Relaxed structures from a DFT study of GaMe3 adsorbed on a free monolayer of WS2

They can include metastable forms and reference structures, such as a clean host or a free molecule. Learned potentials proposed many of the starting structures, and made any amorphous part.

A slab (C3GaH9S32W16), relaxed in r2SCAN+rVV10 with the first atom held:
61
Lattice="12.6823 0 0 -6.3411 10.9832 0 0 0 24" pbc="T T F"
S 1.585 0.915 5
S 4.757 0.914 4.999
S 7.927 0.915 4.999
S 11.099 0.916 4.999
S 0.003 3.662 5.003
S 3.169 3.662 5.001
S 6.341 3.661 4.999
S 9.512 3.661 4.999
S -1.583 6.408 5.001
S 1.586 6.407 5.014
S 4.754 6.409 5.003
S 7.925 6.407 4.999
S 0 9.149 5.003
S 3.171 9.15 5
S -3.17 9.154 5
S 6.342 9.152 5
W 0.001 1.831 6.563
W 3.172 1.829 6.56
W 6.342 1.83 6.561
W 9.512 1.831 6.561
W -1.585 4.576 6.561
W 1.586 4.572 6.571
W 4.756 4.576 6.561
W 7.927 4.576 6.561
W -3.171 7.322 6.56
W -0.003 7.324 6.571
W 3.174 7.324 6.571
W 6.341 7.322 6.563
W -4.755 10.068 6.563
W -1.585 10.068 6.563
W 1.586 10.068 6.561
W 4.757 10.069 6.56
S 1.587 0.915 8.126
S 4.756 0.915 8.124
S 7.927 0.916 8.124
S 11.097 0.915 8.124
S -0.004 3.66 8.129
S 3.177 3.655 8.122
S 6.342 3.66 8.124
S 9.511 3.661 8.124
S -1.593 6.404 8.122
S 1.586 6.407 8.135
S 4.76 6.404 8.129
S 7.927 6.407 8.124
S -3.171 9.152 8.126
S 0.001 9.157 8.129
S 3.173 9.161 8.122
S 6.341 9.153 8.126
H 1.599 3.849 10.783
H -0.635 7.679 10.781
H 3.801 7.7 10.783
H 3.251 4.417 11.1
H -0.969 5.965 11.101
H 2.483 8.846 11.103
Ga 1.588 6.409 11.183
C 2.201 4.551 11.362
C -0.327 6.808 11.362
C 2.892 7.869 11.363
H 2.084 4.276 12.416
H -0.508 7.048 12.416
H 3.189 7.903 12.417

A slab (C3GaH9S32W16), relaxed in r2SCAN+rVV10 with the first atom held:
61
Lattice="12.6823 0 0 -6.3411 10.9832 0 0 0 24" pbc="T T F"
S 1.585 0.915 5
S 4.753 0.914 5.014
S 7.92 0.917 5.003
S 11.092 0.915 4.999
S -0.003 3.661 5
S 3.167 3.657 5.002
S 6.338 3.658 5
S 9.509 3.66 5
S -1.589 6.406 5
S 1.582 6.405 4.999
S 4.753 6.406 4.998
S 7.925 6.407 4.999
S -3.17 9.153 5.003
S -0.006 9.153 5.001
S 3.167 9.152 4.999
S 6.338 9.152 4.998
W -0.004 1.83 6.56
W 3.164 1.831 6.57
W 6.341 1.832 6.571
W 9.508 1.83 6.563
W -1.588 4.575 6.563
W 1.582 4.575 6.563
W 4.753 4.576 6.561
W 7.924 4.577 6.56
W -3.174 7.322 6.563
W -0.003 7.32 6.561
W 3.167 7.321 6.561
W 6.338 7.322 6.561
W -4.759 10.067 6.561
W -1.588 10.064 6.572
W 1.582 10.067 6.562
W 4.752 10.067 6.561
S 1.574 0.912 8.121
S 4.752 0.916 8.135
S 7.927 0.912 8.129
S 11.094 0.914 8.124
S -0.003 3.659 8.125
S 3.168 3.665 8.128
S 6.34 3.669 8.121
S 9.508 3.661 8.125
S -1.588 6.406 8.126
S 1.582 6.406 8.124
S 4.753 6.407 8.123
S 7.923 6.406 8.124
S 0.003 9.146 8.123
S -3.179 9.15 8.129
S 3.168 9.151 8.124
S 6.337 9.152 8.124
H 2.52 2.245 10.769
H 6.956 2.203 10.784
H -1.64 9.371 10.774
H 2.158 0.544 11.12
H 5.656 3.369 11.105
H 0.017 9.913 11.113
Ga 4.724 0.946 11.186
C 2.815 1.379 11.363
C 6.05 2.386 11.365
C -1.034 10.062 11.364
H 2.643 1.642 12.413
H 6.349 2.417 12.419
H -1.166 9.782 12.415

A slab (C3GaH9S32W16), relaxed in r2SCAN+rVV10 with the first atom held:
61
Lattice="12.6823 0 0 -6.3411 10.9832 0 0 0 24" pbc="T T F"
S 1.585 0.915 5
S 4.754 0.916 4.996
S 7.926 0.917 4.994
S 11.097 0.919 4.994
S 0.001 3.662 4.995
S 3.17 3.663 4.997
S 6.34 3.666 4.995
S 9.509 3.663 4.993
S -1.588 6.411 4.995
S 1.584 6.409 4.997
S 4.755 6.41 4.997
S 7.927 6.411 4.998
S -3.172 9.155 5.008
S -0.004 9.156 4.999
S 3.167 9.154 4.995
S 6.342 9.156 4.996
W -0.001 1.833 6.559
W 3.17 1.833 6.56
W 6.341 1.834 6.554
W 9.511 1.833 6.556
W -1.586 4.577 6.554
W 1.584 4.579 6.559
W 4.755 4.579 6.559
W 7.926 4.579 6.558
W -3.171 7.321 6.565
W -0.001 7.325 6.559
W 3.169 7.325 6.559
W 6.34 7.325 6.559
W -4.761 10.072 6.566
W -1.583 10.073 6.566
W 1.583 10.07 6.559
W 4.753 10.071 6.554
S 1.583 0.92 8.126
S 4.76 0.925 8.117
S 7.925 0.919 8.119
S 11.095 0.917 8.12
S -0.002 3.663 8.12
S 3.17 3.664 8.122
S 6.341 3.663 8.12
S 9.512 3.663 8.119
S -1.582 6.401 8.116
S 1.584 6.409 8.122
S 4.755 6.41 8.122
S 7.924 6.407 8.125
S -3.172 9.155 8.13
S 0.002 9.155 8.126
S 3.17 9.156 8.12
S 6.331 9.155 8.116
H 3.359 0.732 10.864
H -1.047 7.698 10.863
H 7.189 8.032 10.859
H 4.978 0.016 11.006
H -2.477 6.655 11
H 7.001 9.792 11.004
Ga -3.174 9.148 11.177
C -2.012 7.574 11.357
C -5.118 8.927 11.357
C -2.393 10.942 11.359
H 3.956 0.195 12.429
H -1.812 7.447 12.426
H 7.355 8.813 12.426

A slab (C3GaH9S32W16), relaxed in r2SCAN+rVV10 with the first atom held:
61
Lattice="12.6823 0 0 -6.3411 10.9832 0 0 0 24" pbc="T T F"
S 1.585 0.915 5
S 4.754 0.916 4.986
S 7.928 0.915 4.984
S 11.1 0.917 4.989
S 0 3.658 4.987
S 3.171 3.657 4.989
S 6.341 3.662 4.985
S 9.511 3.66 4.986
S -1.586 6.407 4.985
S 1.585 6.406 4.984
S 4.756 6.405 4.985
S 7.927 6.406 4.985
S -3.174 9.153 4.988
S 0 9.152 4.984
S 3.171 9.152 4.984
S 6.344 9.153 4.986
W 6.343 1.83 6.546
W 9.512 1.83 6.549
W -1.586 4.577 6.546
W 1.585 4.576 6.547
W 4.756 4.575 6.549
W 7.927 4.576 6.549
W -3.171 7.322 6.549
W 0 7.322 6.547
W 3.171 7.321 6.547
W 6.341 7.32 6.546
W -1.585 10.067 6.546
W 1.586 10.068 6.547
W 4.756 10.067 6.547
W -0.003 1.832 6.557
W 3.174 1.831 6.556
W -4.756 10.063 6.556
S 1.586 0.914 8.121
S 4.764 0.912 8.107
S 7.926 0.914 8.11
S 11.094 0.912 8.114
S -0.002 3.669 8.108
S 3.17 3.665 8.114
S 6.341 3.659 8.111
S 9.512 3.661 8.111
S -1.585 6.406 8.11
S 1.585 6.407 8.11
S 4.756 6.407 8.11
S 7.926 6.407 8.111
S 6.335 9.146 8.107
S -3.166 9.151 8.114
S 0.001 9.152 8.109
S 3.17 9.152 8.109
H -0.619 2.181 10.764
H 3.815 2.187 10.765
H -4.742 9.327 10.757
H 4.16 0.476 11.09
H 0.692 3.334 11.089
H 6.289 9.883 11.097
Ga 1.6 0.903 11.168
C 3.513 1.315 11.347
C 0.288 2.354 11.347
C -5.341 10.023 11.347
H 3.689 1.559 12.401
H -0.013 2.387 12.4
H -5.209 9.744 12.398
